Relaxed surfaces of NaZn2Cr2O10H3 (C2/m)

Miller indices refer to the conventional cell with roughly a = 8.9 Å, b = 6.3 Å, c = 7.5 Å, beta = 116.0°. A slab's termination, or an adsorbate's site, needn't be the most stable one. Unless it was free, the lattice is the bulk crystal's, which may come from another functional.

A (11-1) slab (6 Cr, 9 H, 3 Na, 30 O and 6 Zn atoms), relaxed in r2SCAN+rVV10 with the first 26 atoms held:
54
Lattice="5.441 0 0 -0.708 7.4891 0 0 0 28.8593" pbc="T T F"
O 4.996 3.404 11.696
H 3.362 1.027 11.797
O 0.559 0.712 11.987
Zn 1.4 2.636 11.995
H 4.12 2.636 11.995
O 2.241 4.56 12.003
H 4.879 4.245 12.193
O 3.245 1.868 12.294
O 4.834 5.761 12.962
Cr -0.147 7.256 13.333
O 1.37 7.241 13.969
O 1.396 2.682 14.106
Zn 3.154 1.528 14.284
Na 2.8 5.272 14.284
O 4.912 0.373 14.462
O 4.23 3.303 14.599
Cr 0.306 3.289 15.235
O 0.765 4.784 15.607
O 3.063 1.187 16.274
H 0.721 6.299 16.375
H 2.187 0.419 16.573
Zn 4.908 0.419 16.573
O 0.308 2.343 16.581
O 3.359 5.984 16.565
H 2.946 2.028 16.771
O 0.604 7.14 16.872
O 2.266 2.938 7.428
O 2.074 0.54 8.42
Cr 2.497 2.06 8.718
O 4.118 2.119 9.212
O 3.507 4.956 9.629
Na -0.675 7.472 9.589
Zn -0.31 3.732 9.696
O 1.434 2.641 9.943
O 0.814 5.404 9.871
Cr 2.299 5.481 10.616
O 2.643 7.009 11.017
O 2.954 3.537 17.557
Cr 3.361 5.049 17.903
Na 0.804 3.091 18.648
O 4.854 5.092 18.599
O 4.927 0.527 18.727
Zn 0.506 6.829 18.877
O 2.208 5.624 19.026
O 2.319 1.121 19.317
Cr 3.876 1.178 19.863
O 4.36 2.688 20.208
Zn 2.419 5.994 20.962
O 0.521 6.349 20.981
H 3.975 4.01 21.108
O 3.977 0.241 21.23
H 4.699 5.387 21.389
H 0.299 7.146 21.48
O 3.861 4.868 21.594

A (001) slab (8 Cr, 12 H, 4 Na, 40 O and 8 Zn atoms), relaxed in r2SCAN+rVV10 with the first 30 atoms held:
72
Lattice="6.1784 0 0 0 8.9579 0 0 0 28.3004" pbc="T T F"
Cr 3.089 4.301 12.151
Cr 0 8.78 12.151
O 1.337 0.742 12.415
O 4.841 0.742 12.415
O 1.752 5.221 12.415
O 4.427 5.221 12.415
H 0 3.224 12.616
H 3.089 7.703 12.616
O 3.089 2.976 13.189
O 0 7.455 13.189
O 0 3.081 13.589
O 3.089 7.56 13.589
Zn 1.545 1.906 14.15
Zn 4.634 1.906 14.15
H 0 4.145 14.15
Zn 1.545 6.385 14.15
Zn 4.634 6.385 14.15
H 3.089 8.624 14.15
O 3.089 0.73 14.711
O 0 5.209 14.711
O 0 0.835 15.112
O 3.089 5.314 15.112
H 3.089 0.588 15.684
H 0 5.067 15.684
O 1.752 3.07 15.886
O 4.427 3.07 15.886
O 1.337 7.549 15.886
O 4.841 7.549 15.886
Cr 3.089 3.99 16.15
Cr 0 8.469 16.15
O 3.328 4.618 7.465
H 3.353 3.667 7.647
O 5.929 7.197 7.582
H 0.682 7.024 7.802
H 2.609 4.965 8.037
Zn 5.106 5.488 8.005
O 6.135 3.899 8.137
O 3.374 8.203 8.462
Zn 5.334 8.621 8.719
O 5.079 1.517 9.054
O 1.537 1.956 9.068
O 1.733 6.189 9.199
Cr 0.122 2.674 9.267
Cr 3.032 7.089 9.625
O 4.372 6.11 9.721
O 6.131 8.255 10.599
Na 3.13 1.345 10.695
O 3.102 3.749 10.657
O 0.016 3.289 10.759
Na 0.081 5.715 10.97
O 2.837 7.869 11.026
O 5.926 4.901 17.274
Na 3.17 7.055 17.33
O 3.105 0.523 17.541
O 0.013 0.062 17.643
Na 0.041 2.467 17.605
O 3.042 4.515 17.702
O 1.282 6.66 18.58
Cr 6.121 5.681 18.675
Cr 3.211 1.137 19.033
O 4.822 6.581 19.101
O 4.626 1.855 19.233
O 1.99 2.295 19.247
Zn 2.245 4.148 19.581
O 0.285 4.567 19.838
O 3.046 8.871 20.163
Zn 2.017 7.282 20.296
H 5.698 7.804 20.263
H 3.771 5.746 20.499
H 0.264 0.144 20.653
O 2.84 5.573 20.718
O 0.239 8.152 20.836

A (201) slab (8 Cr, 12 H, 4 Na, 40 O and 8 Zn atoms), relaxed in r2SCAN+rVV10 with the first 29 atoms held:
72
Lattice="6.1784 0 0 3.0892 10.2237 0 0 0 26.5813" pbc="T T F"
O 6.178 3.858 11.486
H 3.089 7.115 11.555
Na 0 0 11.839
Cr 3.089 1.993 11.764
Zn 1.545 5.112 11.839
Zn 4.634 5.112 11.839
O 6.178 6.551 11.822
O 3.089 3.673 11.856
Cr 6.178 8.231 11.915
H 6.178 3.109 12.124
O 3.089 6.366 12.192
O 4.841 8.748 12.72
O 7.516 8.748 12.72
O 3.089 1.419 13.266
H 3.089 6.796 13.316
O 6.178 1.948 13.366
O 4.841 4.843 13.912
O 7.516 4.843 13.912
O 3.089 7.226 14.439
H 3.089 0.259 14.508
Cr 6.178 5.361 14.717
Na 3.089 3.368 14.792
O 6.178 7.041 14.809
Zn 4.634 8.48 14.792
Zn 7.723 8.48 14.792
O 3.089 9.918 14.775
Cr 6.178 1.375 14.867
H 3.089 6.477 15.077
O 6.178 9.733 15.145
O 3.089 5.324 7.465
H 6.178 9.981 7.797
O 4.423 8.321 8.019
O 7.934 8.321 8.019
O 3.089 0.327 8.582
H 6.178 3.821 8.574
O 6.178 0.412 8.655
Cr 3.089 8.879 8.733
O 3.089 2.986 8.772
Cr 3.089 4.719 8.914
Zn 1.51 1.705 9
Zn 4.668 1.705 9
Na 6.178 6.959 8.961
O 6.178 2.989 9.055
H 6.178 9.867 9.354
O 1.734 5.233 9.713
O 4.444 5.233 9.713
O 3.089 8.43 10.293
O 6.178 8.834 10.405
H 6.178 3.487 10.535
O 1.739 1.458 10.968
O 4.44 1.458 10.968
O 1.351 1.902 15.625
O 4.827 1.902 15.625
H 6.178 10.149 16.14
O 6.178 4.746 16.172
O 3.089 5.272 16.181
O 4.464 8.254 16.825
O 7.893 8.254 16.825
O 3.089 0.482 17.474
O 6.178 0.243 17.642
Cr 3.089 8.788 17.616
Zn 1.534 1.791 17.693
Zn 4.645 1.791 17.693
Na 6.178 6.659 17.703
O 3.089 3.06 17.776
Cr 3.089 4.798 17.753
H 6.178 9.909 18.018
O 6.178 2.649 18.453
H 6.178 3.614 18.503
O 1.763 5.335 18.481
O 4.415 5.335 18.481
O 3.089 8.246 19.089

A (111) slab (6 Cr, 9 H, 3 Na, 30 O and 6 Zn atoms), relaxed in r2SCAN+rVV10 with the first 25 atoms held:
54
Lattice="5.441 0 0 0.8668 9.6512 0 0 0 27.8332" pbc="T T F"
O 2.078 3.965 11.664
H 2.187 6.646 11.856
Zn 4.908 6.646 11.856
O 2.297 9.327 12.047
Cr 2.947 0.274 12.262
O 4.904 8.662 12.48
O 5.542 2.54 12.75
O 1.312 6.686 12.679
H 1.429 5.949 13.319
O 2.949 1.251 13.585
Na 3.508 3.64 13.632
Zn 1.221 8.466 13.632
O 4.067 6.029 13.679
H 0.146 1.332 13.944
O 1.474 4.74 14.514
O 0.263 0.594 14.584
O 2.979 8.269 14.783
Cr 4.069 7.006 15.001
O 5.586 7.605 15.216
Zn 2.108 0.635 15.408
H 4.828 0.635 15.408
O 4.938 3.316 15.599
Cr 1.014 3.914 15.814
O 2.104 2.651 16.032
O 3.953 0.675 16.231
O 0.698 7.003 7.528
O 4.27 5.503 8.668
Cr 5.757 6.211 8.831
O 1.444 5.044 9.164
Zn 3.125 4.837 10.1
O 5.717 7.332 10.119
Na 5.352 0.029 10.163
O 0.478 2.37 10.179
H 2.858 7.351 10.435
O 3.372 1.075 10.96
O 3.054 6.668 11.086
O 4.833 4.62 11.303
Cr 0.537 3.367 11.422
O 3.642 6.195 16.348
Na 1.661 7.234 16.833
H 4.989 9.595 16.835
Zn 3.787 2.457 17.233
O 1.051 4.931 17.151
O 2.121 9.536 17.214
H 3.737 4.978 17.646
O 3.829 4.258 18.309
O 5.504 2.094 18.358
Cr 1.228 0.855 18.557
Zn 5.71 4.017 18.69
O 2.684 1.584 18.758
H 2.64 4.259 19.255
O 1.741 9.637 19.826
O 1.815 4.176 19.878
H 1.966 3.338 20.334
